Relaxed structures: I222 Ag2BaSnSe4(100) on Pm-3m Rb3AuO(110)

2 cells of Ag2BaSnSe4(100) on 3 of Rb3AuO(110), with [010] along [1-10]; the film is strained by +3.3% and −1.9% in the plane and −0.8% along its normal. The learned potential PET-MAD placed the film on the substrate, for up to three pairs of terminations. DFT then relaxed up to 6 Å on each side of the interface, with the rest of the substrate held and the rest of the film rigid, and the same atoms of each slab alone.

The interface (28 Ag, 18 Au, 14 Ba, 18 O, 54 Rb, 56 Se and 14 Sn atoms), relaxed in r2SCAN+rVV10:
202
Lattice="0 7.7249 0 -16.3871 0 0 0 0 61.44" pbc="T T F"
Rb -13.654 2.153 6.544
Rb -8.191 2.153 6.544
Rb -2.729 2.153 6.544
O -13.662 0.12 8.007
O -8.199 0.12 8.007
O -2.737 0.12 8.007
Rb -16.384 7.263 7.955
Rb -10.922 7.263 7.955
Rb -5.46 7.263 7.955
Au -10.926 3.554 8.304
Au -5.463 3.554 8.304
Au -0.001 3.554 8.304
Rb -13.656 5.566 9.72
Rb -8.194 5.566 9.72
Rb -2.731 5.566 9.72
Rb -13.652 1.661 10.223
Rb -8.19 1.661 10.223
Rb -2.727 1.661 10.223
Au -10.925 0 11.881
Au -5.462 0 11.881
Au 0 0 11.881
O -13.656 3.862 11.881
Rb -10.925 3.862 11.881
O -8.194 3.862 11.881
Rb -5.462 3.862 11.881
O -2.731 3.862 11.881
Rb 0 3.862 11.881
Rb -13.656 1.931 13.812
Rb -8.194 1.931 13.812
Rb -2.731 1.931 13.812
Rb -13.656 5.794 13.812
Rb -8.194 5.794 13.812
Rb -2.731 5.794 13.812
O -13.656 0 15.743
Rb -10.925 0 15.743
O -8.194 0 15.743
Rb -5.462 0 15.743
O -2.731 0 15.743
Rb 0 0 15.743
Au -10.925 3.862 15.743
Au -5.462 3.862 15.743
Au 0 3.862 15.743
Rb -13.656 1.931 17.674
Rb -8.194 1.931 17.674
Rb -2.731 1.931 17.674
Rb -13.656 5.794 17.674
Rb -8.194 5.794 17.674
Rb -2.731 5.794 17.674
Au -10.925 0 19.606
Au -5.462 0 19.606
Au 0 0 19.606
O -13.656 3.862 19.606
Rb -10.925 3.862 19.606
O -8.194 3.862 19.606
Rb -5.462 3.862 19.606
O -2.731 3.862 19.606
Rb 0 3.862 19.606
Rb -13.656 1.931 21.537
Rb -8.194 1.931 21.537
Rb -2.731 1.931 21.537
Rb -13.656 5.794 21.537
Rb -8.194 5.794 21.537
Rb -2.731 5.794 21.537
O -13.656 0 23.468
Rb -10.925 0 23.468
O -8.194 0 23.468
Rb -5.462 0 23.468
O -2.731 0 23.468
Rb 0 0 23.468
Au -10.925 3.862 23.468
Au -5.462 3.862 23.468
Au 0 3.862 23.468
Rb -13.627 5.492 25.116
Rb -2.789 5.564 25.254
Rb -8.192 1.79 25.438
Rb -8.233 5.704 25.42
Rb -2.771 1.687 25.659
Rb -13.629 1.486 25.863
Au -0.117 7.341 26.927
Au -5.497 7.519 26.869
Au -10.754 7.603 27.026
O -13.666 3.873 27.135
Rb -0.028 3.311 27.284
O -2.743 3.942 27.378
Rb -11.193 3.391 27.917
Rb -5.18 3.226 27.968
O -8.5 4.535 27.957
Rb -14.088 5.763 28.85
Rb -2.56 5.941 29.044
Rb -8.002 7.066 29.12
Se -8.147 3.672 29.516
Se -12.835 0.815 30.46
Se -4.89 0.505 30.595
Se -16.351 3.826 30.622
Sn -6.669 2.117 31.737
Sn -14.559 2.278 31.748
Ag -7.896 4.865 31.837
Ag -5.203 6.172 32.198
Ag -13.179 6.513 32.219
Ba -2.41 2.133 32.3
Ag -16.034 5.849 32.273
Ba -10.412 2.11 32.406
Se -15.915 0.559 33.259
Se -5.086 3.74 33.259
Se -13.173 3.934 33.258
Se -7.737 0.407 33.479
Se -3.758 7.525 34.146
Se -9.007 4.442 34.168
Se -0.842 4.421 34.214
Se -11.978 7.664 34.274
Ag -4.868 2.166 35.441
Ag -16.105 2.038 35.505
Ag -7.838 2.075 35.483
Ag -13.078 2.328 35.505
Sn -10.482 6.032 35.512
Sn -2.303 6.006 35.536
Ba -14.59 6.011 35.691
Ba -6.389 5.985 35.659
Se -11.925 4.507 36.99
Se -3.732 4.507 36.99
Se -9.04 7.498 36.992
Se -0.847 7.498 36.992
Se -13.13 0.631 37.612
Se -4.936 0.631 37.612
Se -16.025 3.651 37.612
Se -7.831 3.651 37.612
Sn -14.579 2.139 39.065
Ba -10.482 2.143 39.069
Sn -6.386 2.139 39.065
Ba -2.288 2.143 39.069
Ag -11.965 6.009 39.072
Ag -8.999 5.992 39.069
Ag -3.772 6.009 39.072
Ag -0.806 5.992 39.069
Se -16.022 0.644 40.53
Se -7.828 0.644 40.53
Se -13.137 3.635 40.532
Se -4.943 3.635 40.532
Se -9.033 4.493 41.152
Se -0.839 4.493 41.152
Se -11.928 7.513 41.152
Se -3.735 7.513 41.152
Ag -16.062 2.147 42.612
Ag -13.096 2.13 42.608
Ag -7.869 2.147 42.612
Ag -4.902 2.13 42.608
Ba -14.579 6.005 42.608
Sn -10.482 6.002 42.605
Ba -6.385 6.005 42.608
Sn -2.289 6.002 42.605
Se -11.925 4.507 44.069
Se -3.732 4.507 44.069
Se -9.04 7.498 44.071
Se -0.847 7.498 44.071
Se -13.13 0.631 44.691
Se -4.936 0.631 44.691
Se -16.025 3.651 44.691
Se -7.831 3.651 44.691
Sn -14.579 2.139 46.144
Ba -10.482 2.143 46.148
Sn -6.386 2.139 46.144
Ba -2.288 2.143 46.148
Ag -8.999 5.992 46.148
Ag -0.806 5.992 46.148
Ag -11.965 6.009 46.151
Ag -3.772 6.009 46.151
Se -16.022 0.644 47.609
Se -7.828 0.644 47.609
Se -13.137 3.635 47.611
Se -4.943 3.635 47.611
Se -9.033 4.493 48.231
Se -0.839 4.493 48.231
Se -11.928 7.513 48.231
Se -3.735 7.513 48.231
Ba -14.577 6.006 49.581
Ba -6.384 6.006 49.581
Sn -10.48 6.004 49.685
Sn -2.287 6.004 49.685
Ag -13.03 2.08 49.757
Ag -4.836 2.08 49.757
Ag -16.142 2.212 49.75
Ag -7.949 2.212 49.75
Se -11.916 4.435 51.045
Se -3.722 4.435 51.045
Se -9.045 7.581 51.04
Se -0.852 7.581 51.04
Se -13.199 0.507 51.938
Se -5.006 0.507 51.938
Se -15.95 3.778 51.94
Se -7.757 3.778 51.94
Ba -10.481 2.146 53.027
Ba -2.288 2.146 53.027
Ag -13.167 5.723 53.072
Ag -4.973 5.723 53.072
Ag -16.009 6.282 53.071
Ag -7.815 6.282 53.071
Sn -14.577 2.139 53.43
Sn -6.383 2.139 53.43
Se -16.147 0.638 54.702
Se -7.953 0.638 54.702
Se -13.012 3.646 54.7
Se -4.818 3.646 54.7

The strained slab of I222 Ag2BaSnSe4(100) alone (28 Ag, 14 Ba, 56 Se and 14 Sn atoms), relaxed in r2SCAN+rVV10:
112
Lattice="0 7.7249 0 -16.3871 0 0 0 0 38.4" pbc="T T F"
Se -13.092 0.67 7.119
Se -4.899 0.67 7.119
Se -16.212 3.696 7.115
Se -8.018 3.696 7.116
Sn -14.651 2.185 8.38
Sn -6.458 2.185 8.38
Ba -10.554 2.185 8.791
Ba -2.361 2.185 8.791
Ag -16.042 5.755 8.769
Ag -7.848 5.755 8.769
Ag -13.252 6.336 8.774
Ag -5.058 6.336 8.774
Se -16.014 0.544 9.878
Se -7.82 0.544 9.878
Se -13.287 3.827 9.878
Se -5.093 3.827 9.878
Se -9.117 4.477 10.769
Se -0.923 4.477 10.769
Se -11.988 7.624 10.771
Se -3.794 7.623 10.771
Ag -16.192 2.128 12.056
Ag -7.999 2.128 12.056
Ag -13.106 2.253 12.06
Ag -4.913 2.253 12.06
Sn -10.551 6.051 12.128
Sn -2.357 6.051 12.128
Ba -14.649 6.052 12.253
Ba -6.455 6.052 12.253
Se -11.995 4.556 13.581
Se -3.801 4.556 13.581
Se -9.11 7.547 13.583
Se -0.916 7.547 13.583
Se -13.2 0.68 14.203
Se -5.006 0.68 14.203
Se -16.095 3.7 14.203
Se -7.901 3.7 14.203
Sn -14.649 2.188 15.656
Ba -10.552 2.192 15.659
Sn -6.455 2.188 15.656
Ba -2.358 2.192 15.659
Ag -9.069 6.041 15.66
Ag -0.875 6.041 15.66
Ag -12.035 6.058 15.663
Ag -3.842 6.058 15.663
Se -16.092 0.693 17.12
Se -7.898 0.693 17.12
Se -13.207 3.684 17.122
Se -5.013 3.684 17.122
Se -9.103 4.542 17.743
Se -0.909 4.542 17.743
Se -11.998 7.562 17.743
Se -3.804 7.562 17.743
Ag -16.132 2.196 19.203
Ag -13.166 2.179 19.199
Ag -7.938 2.196 19.203
Ag -4.972 2.179 19.199
Ba -14.648 6.054 19.199
Sn -10.552 6.051 19.195
Ba -6.455 6.054 19.199
Sn -2.358 6.051 19.195
Se -11.995 4.556 20.66
Se -3.801 4.556 20.66
Se -9.11 7.547 20.662
Se -0.916 7.547 20.662
Se -13.2 0.68 21.282
Se -5.006 0.68 21.282
Se -16.095 3.7 21.282
Se -7.901 3.7 21.282
Sn -14.649 2.188 22.735
Ba -10.552 2.192 22.739
Sn -6.455 2.188 22.735
Ba -2.358 2.192 22.739
Ag -9.069 6.041 22.739
Ag -0.875 6.041 22.739
Ag -12.035 6.058 22.742
Ag -3.842 6.058 22.742
Se -16.092 0.693 24.2
Se -7.898 0.693 24.2
Se -13.207 3.684 24.201
Se -5.013 3.684 24.201
Se -9.103 4.542 24.822
Se -0.909 4.542 24.822
Se -11.998 7.562 24.822
Se -3.804 7.562 24.822
Ba -14.647 6.055 26.172
Ba -6.454 6.055 26.172
Ag -13.099 2.129 26.348
Ag -4.906 2.129 26.348
Ag -16.212 2.261 26.341
Ag -8.019 2.261 26.341
Sn -10.55 6.053 26.276
Sn -2.356 6.053 26.276
Se -11.986 4.484 27.636
Se -3.792 4.484 27.636
Se -9.115 7.63 27.631
Se -0.921 7.63 27.631
Se -13.269 0.556 28.528
Se -5.076 0.556 28.528
Se -16.02 3.827 28.53
Se -7.827 3.827 28.53
Ba -10.551 2.195 29.618
Ba -2.357 2.195 29.618
Ag -13.236 5.772 29.663
Ag -5.043 5.772 29.663
Ag -16.079 6.33 29.662
Ag -7.885 6.33 29.662
Sn -14.647 2.188 30.021
Sn -6.453 2.188 30.021
Se -16.217 0.687 31.293
Se -8.023 0.687 31.293
Se -13.082 3.695 31.291
Se -4.888 3.695 31.291
